Relaxed structures: amorphous Mo49W34Y17

A learned potential made each cell by melting and quenching, and DFT then relaxed it at 0 K.

A cell of the glass, with its volume free (Mo47W33Y16), relaxed in r2SCAN:
96
Lattice="12.0996 0 0 0 12.0996 0 0 0 12.0996" pbc="T T T"
W 11.726 0.344 0.104
Mo 11.742 4.982 0.094
W 9.103 3.934 0.315
Mo 9.877 6.901 0.538
Mo 7.825 10.482 0.51
Mo 6.687 2.84 0.572
Mo 4.145 1.789 0.794
Mo 2.138 5.757 0.868
Mo 0.998 10.353 1.114
Mo 11.056 2.435 1.406
W 2.777 8.462 1.449
Mo 7.855 8.065 1.523
Mo 3.856 11.107 1.464
W 10.467 9.518 1.893
Mo 6.282 0.175 1.994
W 1.681 1.141 1.958
Y 5.029 6.251 1.998
Mo 0.042 7.181 2.026
Mo 5.615 9.327 2.142
Mo 9.68 11.94 2.064
Mo 7.929 5.506 2.316
W 10.323 4.961 2.506
Mo 5.527 3.161 2.823
Mo 3.044 3.665 2.785
Mo 0.62 4.155 2.765
Y 8.346 2.354 2.93
W 7.809 10.658 3.345
W 11.89 11.819 3.253
W 4.04 1.008 3.43
W 2.11 6.414 3.406
W 9.91 7.541 3.585
W 2.349 11.088 3.737
Mo 0.757 9.076 3.884
Mo 3.716 8.451 3.975
W 11.124 2.168 4.091
W 5.085 10.617 4.418
Y 6.901 7.55 4.525
W 1.552 1.8 4.613
W 10.156 10.005 4.58
Mo 11.856 6.338 4.748
W 6.39 0.736 5.018
Mo 6.393 4.197 5.007
Mo 4.006 5.772 5.009
W 9.398 0.369 5.108
Mo 4.017 3.13 5.249
Y 9.486 4.847 5.259
Mo 1.346 4.385 5.421
W 8.047 2.482 5.873
W 3.505 0.318 6.019
Mo 7.451 10.453 5.986
W 2.094 7.179 6.1
Mo 11.828 8.677 6.199
Mo 2.753 9.797 6.292
Mo 4.856 8.495 6.372
Y 0.411 11.61 6.59
Mo 5.415 5.592 6.94
Y 9.052 7.788 7.002
W 9.771 10.869 7.157
Mo 2.043 2.094 7.278
Y 10.863 2.411 7.314
Mo 5.338 11.047 7.323
W 2.786 4.575 7.603
Y 5.17 2.263 7.688
Y 7.852 0.839 8.102
Y 11.922 6.296 8.062
Y 7.866 4.574 8.205
W 1.549 9.158 8.521
Mo 3.162 7.132 8.551
W 2.913 11.788 8.73
Mo 10.977 9.277 8.805
Y 6.257 7.658 8.932
Mo 0.642 3.782 9.118
Mo 4.32 9.658 9.144
Mo 4.74 5.037 9.373
Y 7.799 10.231 9.452
W 0.743 1.211 9.574
W 10.394 12.095 9.611
W 3.151 2.455 10.02
Mo 8.394 2.677 10.29
W 10.081 5.204 10.251
Mo 9.33 7.766 10.27
Mo 0.566 10.789 10.28
Mo 5.764 3.01 10.441
Mo 2.117 5.215 10.376
Mo 10.955 2.594 10.764
Y 5.475 0.003 10.852
Y 0.451 7.848 11.124
Mo 2.985 9.763 11.141
Mo 3.851 7.119 11.19
Y 7.031 5.859 11.396
W 10.181 10.126 11.509
W 2.408 0.241 11.575
Mo 5.614 8.895 11.812
Mo 8.722 0.818 11.865
W 1.433 2.975 12.044
W 4.126 4.261 12.023

A cell of the glass, with its volume free (Mo50W34Y18), relaxed in r2SCAN:
102
Lattice="12.3865 0 0 0 12.3865 0 0 0 12.3865" pbc="T T T"
Y 7.572 9.576 0.041
Y 2.863 3.352 0.093
Mo 10.924 9.773 0.1
W 10.172 1.786 0.207
Mo 4.586 10.437 0.159
Mo 12.012 12.312 0.16
Mo 4.945 7.738 0.278
Mo 9.654 6.899 0.371
Mo 5.298 5.013 0.703
W 8.422 4.318 0.755
Mo 9.672 11.665 1.195
Mo 0.411 1.969 1.299
Mo 2.578 8.591 1.312
W 2.521 6.057 1.372
Mo 2.756 0.452 1.574
Mo 7.272 6.924 1.572
W 8.119 1.828 1.699
W 4.995 2.181 1.962
W 5.663 12.026 2.018
Mo 10.59 3.878 2.079
Mo 9.681 8.816 2.111
Mo 0.848 4.207 2.624
Y 0.148 10.505 2.577
Y 12.047 7.007 2.651
W 5.297 9.494 2.721
W 5.035 6.83 2.82
W 3.045 10.573 2.897
Mo 6.548 4.332 2.96
Mo 3.623 4.467 2.97
Mo 7.899 11.392 2.983
W 9.258 6.038 3.06
Y 11.078 1.227 3.546
W 2.255 2.076 3.555
Mo 7.653 8.684 3.649
Mo 6.743 1.498 3.87
Mo 8.818 3.521 3.929
Y 2.42 7.415 4.12
W 4.334 0.219 4.31
Mo 11.546 4.657 4.623
W 4.662 2.931 4.729
W 7.282 6.225 4.662
Y 9.874 10.648 4.77
Mo 1.461 12.33 4.918
Mo 10.082 7.728 5.026
W 4.713 5.581 5.233
Mo 5.428 8.349 5.187
W 6.489 11.069 5.257
Mo 1.977 4.048 5.356
Mo 8.435 0.859 5.505
Mo 3.572 10.468 5.541
W 7.126 3.764 5.983
Mo 9.485 5.512 6.045
W 12.373 6.557 6.015
Mo 0.414 2.222 6.057
Y 0.523 9.671 6.067
Mo 10.181 2.859 6.322
Mo 3.19 1.447 6.364
Mo 7.97 8.681 6.362
W 6.094 1.474 6.725
Mo 3.151 7.873 6.661
Y 11.171 0.029 7.121
W 4.411 3.83 7.218
Mo 2.317 5.542 7.385
Mo 5.562 9.315 7.634
W 7.852 11.427 7.554
W 4.871 11.802 7.571
W 11.826 4.74 7.702
Y 6.442 6.372 7.682
W 2.015 12.201 7.748
W 9.997 9.563 7.765
W 8.599 1.765 8.066
W 1.901 2.94 8.153
Mo 9.773 6.946 8.22
Mo 2.988 9.69 8.324
Mo 8.921 4.311 8.465
Y 0.514 7.616 8.762
Mo 6.486 3.517 8.955
Mo 3.737 6.96 8.984
Mo 4.161 1.703 9.18
W 7.851 9.023 9.156
W 6.621 0.989 9.536
Y 11.274 2.367 9.488
Mo 4.107 4.276 9.723
W 1.252 4.872 9.734
Y 0.169 10.629 9.791
W 6.123 10.977 10.036
Mo 3.433 11.403 10.038
Mo 10.61 5.568 10.122
Mo 5.286 8.624 10.228
Y 9.321 11.772 10.348
W 10.029 8.35 10.443
Y 1.509 1.196 10.761
Mo 8.579 2.897 10.842
Y 7.275 6.145 10.806
Mo 2.716 8.902 10.912
Mo 3.072 6.347 11.297
W 6.067 2.905 11.716
Mo 4.473 0.631 11.785
Y 0.246 7.516 11.931
Y 11.967 4.4 12.167
Mo 7.007 0.269 12.288
W 1.969 10.922 12.378

A cell of the glass, with its volume free (Mo48W34Y16), relaxed in r2SCAN:
98
Lattice="12.1855 0 0 0 12.1855 0 0 0 12.1855" pbc="T T T"
Mo 8.137 5.717 0.461
Mo 1.306 8.124 0.507
Mo 2.387 3.163 0.764
Y 5.968 8.151 0.971
W 9.269 8.123 1.165
W 6.905 1.274 1.257
Mo 0.956 5.433 1.261
Y 11.349 10.625 1.621
Mo 11.808 3.239 1.781
W 1.392 0.862 1.853
Y 5.675 4.432 1.875
Mo 4.085 1.478 1.987
W 8.711 3.245 2.078
Mo 11.67 7.436 2.086
W 10.224 5.354 2.154
W 10.32 1.226 2.314
Y 2.901 10.324 2.25
Y 3.279 6.642 2.908
Mo 7.964 6.85 2.997
Y 8.319 11.022 2.952
Mo 5.428 11.916 3.065
Mo 2.399 3.443 3.309
Mo 9.854 8.637 3.82
Mo 0.519 5.092 3.862
Mo 0.652 11.573 4.035
Mo 0.405 2.076 4.106
W 3.044 0.82 4.324
Mo 6.041 6.023 4.34
Y 5.686 9.008 4.304
Y 7.526 1.616 4.456
Mo 10.392 3.441 4.517
Y 0.924 8.293 4.48
W 8.135 4.617 4.61
W 10.373 6.347 4.608
W 10.454 0.733 4.969
Y 4.957 3.296 4.963
Mo 3.228 10.662 5.4
Mo 11.027 10.445 5.497
W 2.645 5.735 5.871
Mo 5.397 11.668 5.885
W 2.034 3.14 5.967
Y 8.023 7.487 6.229
W 1.148 0.424 6.336
W 3.311 8.258 6.332
Mo 12.113 5.404 6.389
Y 8.225 10.987 6.371
Mo 10.864 7.96 6.649
W 5.204 6.205 6.673
W 11.715 2.756 6.804
W 3.736 1.102 6.969
Mo 0.961 10.078 6.967
W 9.136 2.107 7.053
Mo 7.082 4.229 7.07
W 9.591 4.905 7.116
Mo 5.618 9.04 7.416
W 10.999 0.081 7.604
Mo 6.461 1.605 7.707
Mo 4.034 3.737 7.674
Mo 1.016 7.546 7.708
Mo 1.452 4.746 8.329
Mo 10.786 9.748 8.484
Mo 1.33 2.101 8.741
Y 3.369 10.541 8.716
Mo 6.776 6.748 8.771
Mo 6.157 11.398 8.912
Y 3.676 6.872 9.005
W 8.206 9.374 8.957
Mo 8.721 0.009 9.146
Mo 10.654 7.079 9.103
Mo 11.171 4.42 9.169
Mo 0.805 11.822 9.323
Mo 8.547 2.792 9.422
W 4.307 1.426 9.469
W 5.907 3.862 9.493
W 10.936 1.771 9.639
Mo 8.597 5.27 9.918
W 0.952 9.06 9.853
Mo 3.189 3.98 10.214
Mo 5.81 8.956 10.16
W 1.048 6.437 10.529
Mo 6.767 1.13 10.603
W 10.869 11.247 10.6
W 8.312 7.664 10.881
W 0.624 3.773 11.102
Mo 5.802 5.939 11.102
Mo 2.375 1.222 11.211
Mo 11.088 8.704 11.441
Mo 3.34 8.454 11.47
W 10.841 6.11 11.687
Mo 1.404 10.759 11.748
W 4.847 2.631 11.815
Mo 7.402 3.407 11.784
W 10.135 3.571 11.828
Y 8.002 10.6 11.796
Mo 12.139 1.216 11.931
Y 4.682 11.46 11.937
W 9.252 1.099 12.01
W 3.224 5.823 12.045

A cell of the glass, with its volume free (Mo50W34Y18), relaxed in r2SCAN:
102
Lattice="12.3905 0 0 0 12.3905 0 0 0 12.3905" pbc="T T T"
Mo 1.469 5.498 0.08
Mo 6.742 7.679 0.198
W 3.875 6.525 0.28
W 11.946 9.882 0.295
Mo 4.56 9.03 0.663
Mo 2.13 10.551 0.794
W 9.18 3.768 0.916
W 9.317 8.738 0.984
Y 6.435 11.636 1.231
Mo 11.777 12.17 1.418
Y 0.324 2.775 1.468
Y 3.374 0.982 1.642
W 1.761 7.742 1.596
W 10.246 5.951 1.914
Y 6.178 2.646 2.032
Mo 7.687 6.376 2.232
Y 9.17 0.879 2.279
Mo 6.851 9.065 2.491
Mo 4.988 7.031 2.57
Y 3.199 4.567 2.664
W 11.581 8.03 2.726
Mo 10.23 10.414 2.755
Mo 0.696 10.041 2.953
Y 3.805 9.882 3.36
W 1.374 0.035 3.467
Mo 9.013 3.972 3.546
Mo 8.934 8.428 3.743
W 6.399 4.79 3.832
Y 12.249 5.144 3.864
Y 11.317 2.03 4.173
Mo 2.008 2.388 4.481
Y 1.744 7.585 4.623
Mo 11.675 11.588 4.673
Mo 6.567 7.385 4.753
Mo 9.483 6.28 4.853
Mo 4.645 3.326 5.05
Y 7.536 1.81 5.12
W 4.353 6.145 5.218
W 11.355 8.899 5.425
Y 4.201 0.257 5.507
Y 6.448 10.242 5.456
Mo 1.687 10.508 5.639
Mo 2.179 4.648 5.802
Y 9.227 10.855 5.947
Mo 9.915 4.043 6.076
W 0.962 0.698 6.219
W 7.063 5.009 6.278
Mo 3.788 9.113 6.418
W 8.346 7.894 6.624
Mo 0.134 3.172 6.687
Y 11.91 6.214 7.069
Y 10.377 1.04 7.186
W 5.69 2.636 7.333
Mo 2.842 2.148 7.378
Mo 0.904 8.944 7.438
W 4.289 4.83 7.456
Mo 2.535 6.699 7.517
Mo 5.526 7.47 7.662
Mo 11.961 10.999 7.694
W 7.217 0.328 7.878
W 8.314 3.052 7.947
Mo 9.004 5.729 7.923
Mo 2.632 11.578 7.978
Mo 10.252 8.689 8.1
Mo 5.012 10.432 8.203
W 1.654 4.079 8.596
Mo 7.378 9.456 8.55
Mo 4.786 0.65 8.891
W 0.305 1.181 9.048
W 11.111 3.686 9.027
Mo 6.381 5.139 8.952
Mo 3.026 8.707 9.076
Mo 9.204 11.113 9.188
Mo 4.19 3.409 9.675
W 10.6 6.438 9.848
Mo 7.831 7.093 9.78
Mo 9.341 1.36 9.877
Mo 6.714 2.461 9.896
Mo 0.875 6.194 9.939
Mo 12.2 8.669 9.903
Mo 3.547 6 10.092
W 1.276 10.811 10.113
Mo 2.594 1.286 10.189
W 5.127 8.012 10.435
W 8.892 4.187 10.529
W 6.979 12.159 10.495
W 11.285 11.702 10.631
W 9.668 8.972 10.825
Mo 0.912 3.219 10.925
Y 4.115 11.019 11.034
Mo 7.158 9.791 11.261
W 2.142 8.386 11.531
Mo 5.077 1.595 11.676
W 10.863 1.934 11.74
Mo 11.373 4.736 11.859
W 1.022 0.345 11.986
Y 6.201 4.793 12.001
Mo 8.001 1.786 12.101
W 3.314 3.612 12.099
W 9.011 6.4 12.092
Mo 9.294 11.532 12.193
W 11.76 7.313 12.355

A cell of the glass, with its volume free (Mo48W34Y16), relaxed in r2SCAN:
98
Lattice="12.1702 0 0 0 12.1702 0 0 0 12.1702" pbc="T T T"
Mo 10.866 6.583 0.365
Y 3.012 2.554 0.621
Y 7.889 5.887 0.774
Mo 4.885 10.128 0.815
W 5.534 0.727 0.934
Y 10.075 3.189 0.931
Mo 6.601 3.06 1.005
W 7.425 11.057 1.346
W 9.885 12.043 1.534
Y 0.867 4.823 1.678
Mo 3.241 11.798 1.751
Y 9.357 8.792 1.924
W 1.298 9.971 2.021
Y 2.945 7.429 2.182
Y 0.418 1.127 2.427
Mo 12.035 7.78 2.448
Y 5.074 5.228 2.477
W 7.757 1.331 2.591
Y 6.274 8.48 2.776
Mo 10.372 5.962 3.169
Mo 11.27 10.657 3.245
W 5.74 11.579 3.407
Y 4.763 2.21 3.492
W 3.642 9.977 3.832
Y 8.255 3.991 3.924
Mo 9.889 1.129 4.023
Mo 1.793 3.362 4.022
W 8.45 10.876 4.07
Mo 11.314 3.526 4.186
Mo 2.724 0.356 4.312
W 0.613 6.178 4.522
Mo 1.504 8.605 4.645
Mo 3.232 5.219 4.893
W 4.519 7.557 5.005
Mo 0.833 10.995 5.004
Y 7.653 7.149 5.225
Y 10.607 8.702 5.209
Mo 7.456 0.53 5.367
Mo 5.903 9.996 5.519
Mo 0.197 1.494 5.681
W 10.305 5.531 5.788
Mo 4.561 0.028 6.025
Mo 2.807 2.33 6.066
Y 5.98 3.078 6.241
Mo 10.606 11.666 6.277
W 0.681 4.376 6.386
Mo 3.201 9.837 6.457
Y 9.713 2.448 6.841
W 2.739 7.131 6.848
Mo 5.513 5.997 6.885
W 8.135 10.406 6.899
W 0.111 7.12 7.081
Mo 1.717 0.085 7.298
Mo 3.295 4.389 7.482
Mo 0.547 9.736 7.536
W 5.356 8.465 7.65
Y 9.234 7.523 7.911
Mo 8.205 4.729 8.093
Mo 6.058 11.728 8.096
Mo 4.146 1.725 8.311
W 11.036 4.964 8.356
W 0.697 2.891 8.516
W 11.543 0.464 8.559
Mo 3.47 10.88 8.724
Mo 7.206 1.906 8.94
W 5.674 4.211 8.922
W 1.499 5.775 8.935
Mo 8.893 12.165 8.87
Mo 2.374 8.362 9.136
Mo 10.462 10.104 9.136
W 4.215 6.428 9.339
Mo 7.56 9.469 9.266
Mo 10.131 2.806 9.849
W 11.715 7.68 9.755
Mo 2.135 1.197 9.877
W 6.907 6.668 9.913
Mo 0.91 10.765 9.926
Mo 3.055 3.705 10.027
W 5.003 9.262 10.164
Mo 9.595 5.512 10.406
Mo 5.226 1.953 10.66
Mo 7.716 3.7 10.694
W 6.5 11.505 10.79
Mo 0.119 4.805 10.881
W 9.344 8.041 10.923
Mo 3.792 11.867 11.127
W 10.831 0.286 11.188
W 0.233 2.295 11.288
W 9.036 10.613 11.396
Mo 5.3 4.636 11.533
Mo 2.915 5.887 11.589
Mo 8.155 1.158 11.703
W 2.684 9.514 11.683
W 1 7.595 11.925
W 7.039 8.82 11.922
W 5.007 7.3 12.003
Mo 11.548 9.673 12.08
Mo 1.211 11.905 12.116

A cell of the glass, with its volume free (Mo50W34Y18), relaxed in r2SCAN:
102
Lattice="12.3678 0 0 0 12.3678 0 0 0 12.3678" pbc="T T T"
W 4.706 2.448 0.131
Y 9.2 5.418 0.449
Y 2.775 10.332 0.447
Mo 8.438 0.219 0.541
Y 1.781 7.07 0.477
Mo 8.529 8.24 0.534
Mo 6.486 6.731 0.667
W 0.318 2.079 0.816
W 5.429 0.152 0.924
Mo 11.036 7.846 0.879
Mo 10.023 2.456 1.138
Mo 7.316 2.69 1.21
W 2.635 3.785 1.23
Y 6.376 9.848 1.187
W 2.768 0.958 1.458
Mo 4.948 5.062 1.491
W 12.082 10.011 1.704
Y 12.171 4.915 1.79
Mo 10.358 12.183 2.249
W 9.11 9.851 2.693
Mo 7.271 4.797 2.781
W 7.26 12.14 2.824
Y 4.424 7.949 2.9
W 0.661 0.115 2.973
Mo 4.535 11.411 3.034
Mo 2.06 10.259 3.094
Y 5.076 2.496 3.218
Mo 7.479 7.533 3.206
Mo 11.489 2.251 3.342
Mo 10.051 7.039 3.269
W 1.675 2.952 3.513
Mo 9.627 4.3 3.482
W 8.513 1.863 3.577
Mo 3.155 5.223 3.643
Y 0.919 7.514 3.739
W 11.274 9.789 4.158
Mo 2.831 0.515 4.309
W 6.691 9.996 4.41
Mo 5.62 5.297 4.665
W 11.554 4.798 4.946
W 9.078 11.685 4.874
Mo 11.548 12.19 5.14
W 4.178 10.176 5.216
Mo 8.58 6.219 5.324
Y 5.938 0.441 5.456
Mo 7.582 3.563 5.549
Mo 8.866 8.822 5.465
Mo 10.214 2.084 5.564
W 3.364 2.909 5.553
Mo 1.565 5.162 5.697
Mo 3.545 7.723 5.72
Mo 6.128 7.711 5.733
W 11.433 7.277 5.979
Y 1.334 10.244 5.967
Y 0.562 2.098 6.398
Mo 4.044 5.476 6.667
Mo 10.755 9.806 6.8
Mo 8.22 1.435 6.948
Mo 9.65 4.347 6.854
W 5.449 3.122 7.038
Mo 1.64 7.417 7.322
W 8.02 11.036 7.328
Y 3.386 0.392 7.422
W 7.089 5.646 7.473
W 5.518 10.28 7.472
Mo 10.565 12.359 7.653
W 7.792 8.467 7.884
W 9.82 6.977 8.009
Mo 5.14 7.639 8.234
Y 12.117 4.984 8.29
Mo 3.232 9.35 8.288
Mo 6.258 0.463 8.459
Y 2.535 3.506 8.476
W 10.208 2.39 8.696
Mo 12.054 8.253 8.837
W 7.389 3.148 8.898
Mo 5.15 5.138 9.145
Y 0.703 11.361 9.128
Mo 10.009 10.27 9.28
Mo 2.42 6.316 9.548
W 8.65 0.323 9.67
Mo 9.276 5.014 9.721
Mo 0.158 1.914 9.848
W 4.835 2.431 9.758
W 7.32 6.611 10.129
Mo 1.743 8.639 10.261
Y 7.045 10.146 10.348
Y 4.062 11.821 10.439
W 9.596 7.97 10.496
Mo 11.682 6.431 10.866
Mo 10.83 0.481 11.111
W 6.654 1.225 11.142
Y 4.551 7.744 11.127
W 2.405 1.973 11.199
Mo 8.794 2.686 11.205
W 11.163 3.612 11.191
Mo 1.172 4.365 11.255
W 3.737 4.598 11.251
Mo 11.982 9.594 11.342
Mo 6.479 4.361 11.431
Mo 9.766 10.474 12.143
Mo 0.511 12.095 12.263
